Relaxed point defects in Ba3Cr2S6 (R-3c)

Each is one defect in a periodic cell, named by the atoms that it adds and removes. Nearby atoms may have rearranged, and its site needn't be the most stable one. Unless it was free, the lattice is the bulk crystal's, which may come from another functional.

One Cr vacancy (Ba18Cr11S36, net moment 2.1 μB), relaxed in r2SCAN:
65
Lattice="-5.9552 10.3147 0 11.9103 0 0 -17.8655 10.3147 -12.8096" pbc="T T T"
Cr -5.954 10.287 -12.681
S -19.096 15.777 -12.282
S -16.048 16.763 -12.283
S -18.426 18.928 -12.233
Ba -16.537 13.646 -11.753
Cr -11.908 13.739 -11.793
Ba -9.654 17.747 -11.798
Ba -9.541 9.791 -11.692
S -7.217 11.868 -11.483
S -12.645 18.725 -11.461
S -15.923 10.563 -11.413
Cr -17.857 17.137 -10.7
S -10.751 12.285 -10.082
S -13.765 13.408 -10.134
S -11.261 15.509 -10.148
Ba -8.327 14.24 -9.767
Ba -14.2 16.552 -9.814
Ba -13.329 10.28 -9.609
S -7.783 17.492 -9.165
S -10.625 8.205 -9.086
S -5.401 15.315 -9.102
Cr -11.929 13.796 -8.577
S -7.134 9.669 -8.174
S -6.756 11.714 -8.045
S -3.889 10.053 -7.703
Cr -0.008 6.834 -7.493
Ba -4.497 6.968 -7.548
Ba -3.63 13.211 -7.48
Ba -9.825 10.944 -7.348
S -13.122 15.323 -7.088
S -12.631 12.093 -6.982
S -10.076 14.149 -7.04
Cr -5.808 10.351 -6.29
S 1.2 5.432 -5.84
S -1.857 6.542 -5.842
S 0.612 8.635 -5.834
Ba -8.299 7.444 -5.385
Cr -11.925 13.814 -5.367
Ba -7.347 13.763 -5.382
Ba -2.261 9.811 -5.221
S -5.353 8.515 -4.883
S -7.788 10.658 -4.841
S -4.753 11.824 -4.805
Cr -0.012 6.864 -4.286
S -4.144 3.106 -3.782
S 5.315 5.216 -3.747
S -1.2 12.363 -3.714
Ba 2.291 3.993 -3.177
Ba -3.665 6.332 -3.228
Cr -5.975 10.32 -3.171
Ba 1.38 10.297 -3.162
S -0.639 5.097 -2.761
S 1.845 7.201 -2.763
S -1.203 8.271 -2.694
Cr 5.958 3.446 -2.165
S 0.661 1.709 -1.568
S -4.766 8.886 -1.604
S 4.127 9.996 -1.573
Ba -2.279 2.901 -1.196
Ba 4.569 6.88 -1.183
Cr -0.001 6.854 -1.065
Ba -2.263 10.831 -1.103
S 6.607 1.681 -0.607
S 4.133 3.765 -0.595
S 7.172 4.855 -0.615
